Relaxed crystal structures

Ti2MoN3 (P-3m1), relaxed in r2SCAN:
{"group": "P-3m1", "cell": {"a": 2.972, "c": 7.566}, "sites": [["Mo", "1a", 0, 0, 0], ["Ti", "2d", "1/3", "2/3", 0.6605], ["N", "2d", "1/3", "2/3", 0.179], ["N", "1b", 0, 0, 0.5]]}

TiMoN2 (P63/mmc), relaxed in r2SCAN:
{"group": "P6_3/mmc", "cell": {"a": 2.941, "c": 20.886}, "sites": [["Ti", "4f", "1/3", "2/3", 0.0554], ["Mo", "4e", 0, 0, 0.1836], ["N", "2a", 0, 0, 0], ["N", "4f", "1/3", "2/3", 0.622], ["N", "2d", "1/3", "2/3", 0.75]]}

MoN (P-6m2), relaxed in r2SCAN:
{"group": "P-6m2", "cell": {"a": 2.862, "c": 2.84}, "sites": [["Mo", "1a", 0, 0, 0], ["N", "1d", "1/3", "2/3", 0.5]]}

Ti9Mo6N14 (P63/mcm), relaxed in r2SCAN:
{"group": "P6_3/mcm", "cell": {"a": 5.115, "c": 25.528}, "sites": [["Ti", "2b", 0, 0, 0], ["Ti", "4d", "1/3", "2/3", 0], ["Ti", "12k", 0.6674, 0, 0.095], ["Mo", "12k", 0.3346, 0, 0.1965], ["N", "12k", 0.3339, 0, 0.049], ["N", "4e", 0, 0, 0.1477], ["N", "8h", "1/3", "2/3", 0.1452], ["N", "4c", "1/3", "2/3", 0.25]]}

Ti3Mo2N5 (P63/mmc), relaxed in r2SCAN:
{"group": "P6_3/mmc", "cell": {"a": 2.944, "c": 25.881}, "sites": [["Ti", "2a", 0, 0, 0], ["Ti", "4f", "1/3", "2/3", 0.594], ["Mo", "4f", "1/3", "2/3", 0.1959], ["N", "4f", "1/3", "2/3", 0.048], ["N", "4e", 0, 0, 0.1466], ["N", "2b", 0, 0, 0.25]]}

Ti3WN6 (Ia-3), relaxed in r2SCAN:
{"group": "Ia-3", "cell": {"a": 9.475}, "sites": [["W", "8b", 0.25, 0.25, 0.25], ["Ti", "24d", 0.4548, 0, 0.25], ["N", "48e", 0.3896, 0.163, 0.3839]]}

TiMoN2 (P-6m2), relaxed in r2SCAN:
{"group": "P-6m2", "cell": {"a": 2.856, "c": 5.564}, "sites": [["Ti", "1a", 0, 0, 0], ["Mo", "1b", 0, 0, 0.5], ["N", "2h", "1/3", "2/3", 0.2563]]}

Ti2W3N5 (Amm2), relaxed in r2SCAN:
{"group": "Amm2", "cell": {"a": 5.587, "b": 2.855, "c": 24.736}, "sites": [["Ti", "2a", 0, 0, 0], ["Ti", "2a", 0, 0, 0.1991], ["W", "2a", 0, 0, 0.3993], ["W", "2a", 0, 0, 0.5984], ["W", "2a", 0, 0, 0.7982], ["W", "2b", 0.5, 0, -0.0009], ["W", "2b", 0.5, 0, 0.1982], ["W", "2b", 0.5, 0, 0.4], ["Ti", "2b", 0.5, 0, 0.5998], ["Ti", "2b", 0.5, 0, 0.7988], ["N", "4c", 0.2477, 0, 0.0654], ["N", "4c", 0.247, 0, 0.2655], ["N", "4c", 0.2496, 0, 0.4661], ["N", "4c", 0.2528, 0, 0.6654], ["N", "4c", 0.2527, 0, 0.8658]]}

Ti2W3N5 (Cm), relaxed in r2SCAN:
{"group": "Cm", "cell": {"a": 7.48, "b": 2.853, "c": 18.561, "beta": 94.55}, "sites": [["Ti", "2a", 0, 0, 0], ["W", "2a", 0.2961, 0, 0.1005], ["Ti", "2a", 0.598, 0, 0.1988], ["W", "2a", 0.8937, 0, 0.2999], ["Ti", "2a", 0.1958, 0, 0.398], ["W", "2a", 0.4918, 0, 0.4992], ["Ti", "2a", 0.7935, 0, 0.597], ["W", "2a", 0.0913, 0, 0.6975], ["W", "2a", 0.3993, 0, 0.7986], ["W", "2a", 0.7003, 0, 0.9006], ["N", "2a", 0.2795, 0, 0.9821], ["N", "2a", 0.5823, 0, 0.0833], ["N", "2a", 0.8776, 0, 0.1821], ["N", "2a", 0.1808, 0, 0.2832], ["N", "2a", 0.4756, 0, 0.3818], ["N", "2a", 0.7793, 0, 0.4829], ["N", "2a", 0.0741, 0, 0.5818], ["N", "2a", 0.3768, 0, 0.6817], ["N", "2a", 0.6812, 0, 0.7819], ["N", "2a", 0.9835, 0, 0.8838]]}

Ti4TaW5N10 (Cm), relaxed in r2SCAN:
{"group": "Cm", "cell": {"a": 7.492, "b": 2.86, "c": 18.611, "beta": 94.66}, "sites": [["Ti", "2a", 0, 0, 0], ["W", "2a", 0.2975, 0, 0.0998], ["Ti", "2a", 0.6, 0, 0.1977], ["W", "2a", 0.8961, 0, 0.2986], ["Ti", "2a", 0.1989, 0, 0.3962], ["W", "2a", 0.4953, 0, 0.4971], ["Ti", "2a", 0.7973, 0, 0.5944], ["W", "2a", 0.0955, 0, 0.6947], ["W", "2a", 0.4011, 0, 0.7956], ["Ta", "2a", 0.7017, 0, 0.8993], ["N", "2a", 0.2819, 0, 0.9822], ["N", "2a", 0.5842, 0, 0.0835], ["N", "2a", 0.8794, 0, 0.1814], ["N", "2a", 0.1836, 0, 0.2822], ["N", "2a", 0.4786, 0, 0.3803], ["N", "2a", 0.7829, 0, 0.481], ["N", "2a", 0.0782, 0, 0.5795], ["N", "2a", 0.3812, 0, 0.6793], ["N", "2a", 0.684, 0, 0.7788], ["N", "2a", 0.9811, 0, 0.8794]]}

Ti2W3N5 (Amm2), relaxed in r2SCAN:
{"group": "Amm2", "cell": {"a": 2.8, "b": 2.865, "c": 24.701}, "sites": [["Ti", "2a", 0, 0, 0], ["Ti", "2a", 0, 0, 0.1989], ["W", "2a", 0, 0, 0.401], ["W", "2a", 0, 0, 0.6004], ["W", "2a", 0, 0, 0.8003], ["N", "2b", 0.5, 0, 0.0663], ["N", "2b", 0.5, 0, 0.2663], ["N", "2b", 0.5, 0, 0.4654], ["N", "2b", 0.5, 0, 0.6657], ["N", "2b", 0.5, 0, 0.8676]]}

Ti2W3N5 (Cm), relaxed in r2SCANh:
{"group": "Cm", "cell": {"a": 7.461, "b": 2.844, "c": 18.507, "beta": 94.59}, "sites": [["Ti", "2a", 0, 0, 0], ["W", "2a", 0.296, 0, 0.1006], ["Ti", "2a", 0.5983, 0, 0.1988], ["W", "2a", 0.8938, 0, 0.3001], ["Ti", "2a", 0.1963, 0, 0.398], ["W", "2a", 0.4921, 0, 0.4994], ["Ti", "2a", 0.794, 0, 0.5971], ["W", "2a", 0.0915, 0, 0.6979], ["W", "2a", 0.4003, 0, 0.7987], ["W", "2a", 0.7, 0, 0.9007], ["N", "2a", 0.2792, 0, 0.9821], ["N", "2a", 0.5823, 0, 0.0834], ["N", "2a", 0.8778, 0, 0.1822], ["N", "2a", 0.1811, 0, 0.2833], ["N", "2a", 0.4759, 0, 0.3819], ["N", "2a", 0.7796, 0, 0.483], ["N", "2a", 0.0745, 0, 0.5819], ["N", "2a", 0.377, 0, 0.6817], ["N", "2a", 0.6822, 0, 0.7821], ["N", "2a", 0.9838, 0, 0.8843]]}

Ti9W11N20 (Pm), relaxed in r2SCAN:
{"group": "Pm", "cell": {"a": 7.465, "b": 2.851, "c": 18.556, "beta": 94.69}, "sites": [["Ti", "1a", 0, 0, 0], ["W", "1a", 0.295, 0, 0.1004], ["Ti", "1a", 0.5973, 0, 0.1989], ["W", "1a", 0.8939, 0, 0.3003], ["Ti", "1a", 0.1969, 0, 0.3983], ["W", "1a", 0.4937, 0, 0.4998], ["Ti", "1a", 0.7963, 0, 0.5975], ["W", "1a", 0.0946, 0, 0.6984], ["W", "1a", 0.3983, 0, 0.7993], ["W", "1a", 0.6992, 0, 0.9009], ["Ti", "1b", 0.4947, 0.5, -0.0003], ["W", "1b", 0.7945, 0.5, 0.1005], ["Ti", "1b", 0.0974, 0.5, 0.1989], ["W", "1b", 0.3939, 0.5, 0.3003], ["Ti", "1b", 0.6969, 0.5, 0.3983], ["W", "1b", 0.9937, 0.5, 0.4997], ["Ti", "1b", 0.2954, 0.5, 0.5975], ["W", "1b", 0.5939, 0.5, 0.6983], ["W", "1b", 0.9016, 0.5, 0.8004], ["Ti", "1b", 0.2001, 0.5, 0.9022], ["N", "1a", 0.2804, 0, 0.9841], ["N", "1a", 0.5815, 0, 0.0839], ["N", "1a", 0.8769, 0, 0.1825], ["N", "1a", 0.1811, 0, 0.2838], ["N", "1a", 0.4767, 0, 0.3824], ["N", "1a", 0.7811, 0, 0.4835], ["N", "1a", 0.0767, 0, 0.5825], ["N", "1a", 0.3799, 0, 0.6827], ["N", "1a", 0.6833, 0, 0.7822], ["N", "1a", 0.9786, 0, 0.882], ["N", "1b", 0.7775, 0.5, 0.9816], ["N", "1b", 0.0812, 0.5, 0.0842], ["N", "1b", 0.3771, 0.5, 0.1826], ["N", "1b", 0.6811, 0.5, 0.2837], ["N", "1b", 0.9768, 0.5, 0.3823], ["N", "1b", 0.2811, 0.5, 0.4835], ["N", "1b", 0.5768, 0.5, 0.5826], ["N", "1b", 0.8803, 0.5, 0.6827], ["N", "1b", 0.1816, 0.5, 0.7833], ["N", "1b", 0.4801, 0.5, 0.8832]]}

Ti8TaW11N20 (Pm), relaxed in r2SCAN:
{"group": "Pm", "cell": {"a": 7.482, "b": 2.857, "c": 18.583, "beta": 94.63}, "sites": [["Ti", "1a", 0, 0, 0], ["W", "1a", 0.2961, 0, 0.1004], ["Ti", "1a", 0.5983, 0, 0.1985], ["W", "1a", 0.8942, 0, 0.2995], ["Ti", "1a", 0.1966, 0, 0.3974], ["W", "1a", 0.4927, 0, 0.4984], ["Ti", "1a", 0.7947, 0, 0.5961], ["W", "1a", 0.0924, 0, 0.6966], ["Ta", "1a", 0.3986, 0, 0.7981], ["W", "1a", 0.7003, 0, 0.9008], ["Ti", "1b", 0.4999, 0.5, 0], ["W", "1b", 0.796, 0.5, 0.1005], ["Ti", "1b", 0.0984, 0.5, 0.1985], ["W", "1b", 0.3942, 0.5, 0.2995], ["Ti", "1b", 0.6967, 0.5, 0.3974], ["W", "1b", 0.9929, 0.5, 0.4985], ["Ti", "1b", 0.2951, 0.5, 0.5962], ["W", "1b", 0.5939, 0.5, 0.6961], ["W", "1b", 0.8981, 0.5, 0.7981], ["W", "1b", 0.1985, 0.5, 0.9011], ["N", "1a", 0.2794, 0, 0.9821], ["N", "1a", 0.5822, 0, 0.0833], ["N", "1a", 0.8778, 0, 0.1818], ["N", "1a", 0.1814, 0, 0.2828], ["N", "1a", 0.4764, 0, 0.3812], ["N", "1a", 0.7805, 0, 0.4821], ["N", "1a", 0.0755, 0, 0.5812], ["N", "1a", 0.3791, 0, 0.6809], ["N", "1a", 0.6825, 0, 0.7811], ["N", "1a", 0.9811, 0, 0.8826], ["N", "1b", 0.7795, 0.5, 0.9823], ["N", "1b", 0.0823, 0.5, 0.0832], ["N", "1b", 0.3779, 0.5, 0.1818], ["N", "1b", 0.6814, 0.5, 0.2828], ["N", "1b", 0.9764, 0.5, 0.3812], ["N", "1b", 0.2803, 0.5, 0.4822], ["N", "1b", 0.5756, 0.5, 0.5806], ["N", "1b", 0.8791, 0.5, 0.6818], ["N", "1b", 0.1798, 0.5, 0.7812], ["N", "1b", 0.4836, 0.5, 0.8838]]}

Ti8TaW11N20 (Pm), relaxed in r2SCAN:
{"group": "Pm", "cell": {"a": 5.715, "b": 5.588, "c": 12.474, "beta": 96.58}, "sites": [["Ti", "1a", 0, 0, 0], ["Ti", "1a", 0.5024, 0, 0], ["W", "1a", 0.3001, 0, 0.1958], ["W", "1a", 0.8001, 0, 0.1957], ["Ti", "1a", 0.6004, 0, 0.3972], ["Ti", "1a", 0.1005, 0, 0.3972], ["W", "1a", 0.8989, 0, 0.5944], ["W", "1a", 0.4006, 0, 0.5944], ["Ta", "1a", 0.2006, 0, 0.7977], ["W", "1a", 0.7006, 0, 0.7979], ["W", "1b", 0.0001, 0.5, -0.0025], ["W", "1b", 0.501, 0.5, -0.0026], ["Ti", "1b", 0.3009, 0.5, 0.1988], ["Ti", "1b", 0.8009, 0.5, 0.199], ["W", "1b", 0.5999, 0.5, 0.395], ["W", "1b", 0.0999, 0.5, 0.3951], ["Ti", "1b", 0.8994, 0.5, 0.5964], ["Ti", "1b", 0.401, 0.5, 0.5964], ["W", "1b", 0.201, 0.5, 0.7993], ["W", "1b", 0.7007, 0.5, 0.7982], ["N", "2c", 0.0336, 0.2479, 0.1301], ["N", "2c", 0.5338, 0.248, 0.1302], ["N", "2c", 0.3337, 0.253, 0.3298], ["N", "2c", 0.8335, 0.253, 0.3298], ["N", "2c", 0.6336, 0.2479, 0.5297], ["N", "2c", 0.1336, 0.2471, 0.5296], ["N", "2c", 0.9327, 0.2532, 0.7302], ["N", "2c", 0.4348, 0.2532, 0.7302], ["N", "2c", 0.2342, 0.2527, 0.932], ["N", "2c", 0.734, 0.2506, 0.9313]]}

Ti8TaW11N20 (P4mm), relaxed in r2SCAN:
{"group": "P4mm", "cell": {"a": 4.155, "c": 24.966}, "sites": [["Ta", "1b", 0.5, 0.5, 0.002], ["N", "2c", 0.5, 0, -0.0001], ["W", "2c", 0.5, 0, 0.082], ["N", "1a", 0, 0, 0.0833], ["W", "1b", 0.5, 0.5, 0.164], ["N", "2c", 0.5, 0, 0.1642], ["W", "2c", 0.5, 0, 0.2455], ["N", "1a", 0, 0, 0.2456], ["W", "1b", 0.5, 0.5, 0.3276], ["N", "2c", 0.5, 0, 0.3276], ["W", "2c", 0.5, 0, 0.4089], ["N", "1a", 0, 0, 0.4098], ["W", "1b", 0.5, 0.5, 0.4925], ["N", "2c", 0.5, 0, 0.491], ["W", "2c", 0.5, 0, 0.5713], ["N", "1a", 0, 0, 0.5733], ["Ti", "1a", 0, 0, 0.6584], ["Ti", "1b", 0.5, 0.5, 0.6599], ["N", "2c", 0.5, 0, 0.6577], ["Ti", "2c", 0.5, 0, 0.7423], ["N", "1a", 0, 0, 0.7442], ["N", "1b", 0.5, 0.5, 0.7433], ["Ti", "1a", 0, 0, 0.8295], ["Ti", "1b", 0.5, 0.5, 0.8278], ["N", "2c", 0.5, 0, 0.8293], ["Ti", "2c", 0.5, 0, 0.9211], ["N", "1a", 0, 0, 0.91], ["N", "1b", 0.5, 0.5, 0.9158]]}
